Relaxed surfaces of BaCu2Si (P63/mmc)

Miller indices refer to the conventional cell with roughly a = 4.2 Å, c = 11.0 Å. A slab's termination, or an adsorbate's site, needn't be the most stable one. Unless it was free, the lattice is the bulk crystal's, which may come from another functional.

A (0001) slab (4 Ba, 8 Cu and 4 Si atoms), relaxed in r2SCAN:
16
Lattice="4.1664 0 0 0 7.2164 0 0 0 27.0971" pbc="T T F"
Ba 2.083 5.985 8.132
Cu 2.083 1.194 10.434
Cu 0 4.835 10.365
Cu 0 2.427 10.678
Si 0 0.008 10.794
Si 2.083 3.609 10.832
Cu 2.083 6.003 11.123
Ba 2.083 1.194 13.535
Ba 0 4.803 13.562
Cu 0 2.395 15.974
Si 0 0.001 16.265
Si 2.083 3.616 16.303
Cu 2.083 6.035 16.419
Cu 2.083 1.227 16.732
Cu 0 4.802 16.663
Ba 0 2.377 18.965

A (0001) slab (2 Ba, 4 Cu and 2 Si atoms), relaxed in r2SCAN with the first 4 atoms held:
8
Lattice="4.1664 0 0 -2.0832 3.6082 0 0 0 24.5855" pbc="T T F"
Cu 2.083 1.203 10.412
Si 0 0 10.724
Cu 0 2.405 11.037
Ba 2.083 1.203 13.549
Ba 0 2.405 7.949
Si 0 0 16.099
Cu 0 2.405 16.276
Cu 2.083 1.203 16.64

A (10-13) slab (16 Ba, 32 Cu and 16 Si atoms), relaxed in r2SCAN:
64
Lattice="8.3328 0 0 2.0832 15.646 0 0 0 26.2211" pbc="T T F"
Si 8.336 4.456 8.481
Ba 2.008 7.067 8.834
Ba 6.332 7.058 8.845
Cu 4.166 11.71 8.892
Cu 8.335 11.692 8.871
Cu 2.032 3.468 9.124
Cu 6.309 3.473 9.132
Ba 2.084 14.441 9.089
Ba 6.248 14.452 9.079
Si 2.086 10.824 9.416
Si 6.249 10.829 9.409
Cu 8.335 2.189 9.457
Cu 4.17 2.258 9.466
Cu 4.166 9.514 9.862
Cu 8.335 9.515 9.865
Si 2.114 1.474 10.444
Si 6.223 1.474 10.444
Cu 2.088 9.233 11.183
Cu 6.247 9.226 11.167
Cu 4.168 0.846 11.54
Cu 8.334 0.853 11.488
Ba 4.178 4.398 11.58
Si 4.165 7.92 11.595
Ba 8.36 4.376 11.718
Si 8.337 8.071 11.743
Ba 4.161 11.938 12.023
Ba 8.33 11.95 12.034
Cu 4.176 15.266 11.97
Cu 8.325 15.264 11.966
Cu 2.085 7.123 12.488
Cu 6.251 7.089 12.456
Si 2.084 14.741 13.083
Si 6.248 14.723 13.138
Cu 4.164 6.695 13.734
Cu 8.331 6.729 13.766
Ba 2.089 1.879 14.198
Ba 6.252 1.868 14.187
Cu 4.157 14.198 14.251
Cu 8.341 14.2 14.255
Si 6.245 5.747 14.478
Ba 6.222 9.442 14.503
Si 2.085 5.898 14.626
Ba 2.071 9.42 14.641
Cu 2.082 12.972 14.681
Cu 6.248 12.964 14.733
Cu 4.162 4.585 15.038
Cu 8.336 4.592 15.054
Si 4.135 12.344 15.777
Si 8.359 12.343 15.777
Cu 2.083 4.304 16.359
Cu 6.247 4.303 16.356
Si 4.164 2.993 16.805
Si 8.333 2.989 16.812
Cu 2.08 11.56 16.756
Cu 6.247 11.628 16.764
Cu 4.217 10.349 17.098
Cu 8.273 10.345 17.089
Ba 2.084 15.012 17.142
Ba 6.249 15.023 17.133
Cu 2.083 2.108 17.329
Cu 6.248 2.126 17.35
Ba 4.242 6.751 17.387
Ba 8.25 6.76 17.376
Si 6.246 9.361 17.74

A (11-24) slab (14 Ba, 28 Cu and 14 Si atoms), relaxed in r2SCAN:
56
Lattice="7.2164 0 0 0 14.0378 0 0 0 26.2301" pbc="T T F"
Ba 2.519 0.04 7.871
Ba 4.698 7.059 7.871
Cu 1.245 3.114 8.047
Cu 5.971 10.133 8.047
Cu 5.961 3.476 8.298
Si 3.571 3.571 8.348
Cu 1.256 10.495 8.298
Si 3.646 10.59 8.348
Cu 4.777 1.8 9.594
Ba 1.178 5.675 9.637
Cu 2.439 8.819 9.594
Ba 6.038 12.694 9.637
Si 0.001 2.079 9.762
Si 7.215 9.098 9.762
Cu 2.42 2.355 10.076
Cu 4.796 9.374 10.076
Cu 1.205 0.569 11.237
Cu 6.011 7.588 11.237
Si 3.615 0.782 11.426
Ba 4.857 4.388 11.38
Si 3.601 7.801 11.426
Ba 2.359 11.407 11.38
Cu 6.015 1.082 11.623
Cu 1.202 8.101 11.623
Cu 2.403 6.369 12.933
Cu 4.813 13.388 12.933
Ba 1.217 3.109 13.115
Si 0 6.618 13.115
Ba 5.999 10.128 13.115
Si 0 13.637 13.115
Cu 4.813 6.868 13.297
Cu 2.403 13.887 13.297
Cu 6.015 5.136 14.607
Cu 1.202 12.155 14.607
Si 3.615 5.436 14.804
Si 3.601 12.455 14.804
Ba 4.857 1.83 14.85
Ba 2.359 8.849 14.85
Cu 1.205 5.649 14.993
Cu 6.011 12.667 14.993
Cu 2.42 3.862 16.154
Cu 4.796 10.881 16.154
Si 0.001 4.139 16.468
Si 7.215 11.158 16.468
Ba 1.178 0.543 16.593
Cu 4.777 4.418 16.637
Ba 6.038 7.562 16.593
Cu 2.439 11.437 16.637
Si 3.571 2.647 17.882
Cu 5.961 2.742 17.933
Si 3.646 9.666 17.882
Cu 1.256 9.761 17.933
Cu 1.245 3.104 18.183
Cu 5.971 10.123 18.183
Ba 2.519 6.177 18.359
Ba 4.698 13.196 18.359

A (11-20) slab (10 Ba, 20 Cu and 10 Si atoms), relaxed in r2SCAN:
40
Lattice="7.2164 0 0 0 11.2971 0 0 0 24.1328" pbc="T T F"
Ba 5.771 2.824 7.279
Ba 1.445 8.473 7.279
Si 3.608 0 7.97
Cu 1.225 0.198 7.988
Cu 1.225 5.451 7.988
Si 3.608 5.649 7.97
Cu 5.991 5.847 7.988
Cu 5.991 11.099 7.988
Ba 2.301 2.824 9.704
Ba 4.915 8.473 9.704
Si 0 0 10
Cu 4.788 0.382 10.037
Cu 4.788 5.267 10.037
Si 0 5.649 10
Cu 2.429 6.031 10.037
Cu 2.429 10.915 10.037
Si 3.608 0 12.066
Cu 1.205 0.329 12.066
Ba 5.954 2.824 12.066
Cu 1.205 5.32 12.066
Si 3.608 5.649 12.066
Cu 6.011 5.977 12.066
Ba 1.262 8.473 12.066
Cu 6.011 10.968 12.066
Si 0 0 14.133
Cu 4.788 0.382 14.096
Cu 4.788 5.267 14.096
Si 0 5.649 14.133
Cu 2.429 6.031 14.096
Cu 2.429 10.915 14.096
Ba 2.301 2.824 14.429
Ba 4.915 8.473 14.429
Cu 1.225 0.198 16.145
Cu 1.225 5.451 16.145
Cu 5.991 5.847 16.145
Cu 5.991 11.099 16.145
Si 3.608 0 16.162
Si 3.608 5.649 16.162
Ba 5.771 2.824 16.853
Ba 1.445 8.473 16.853
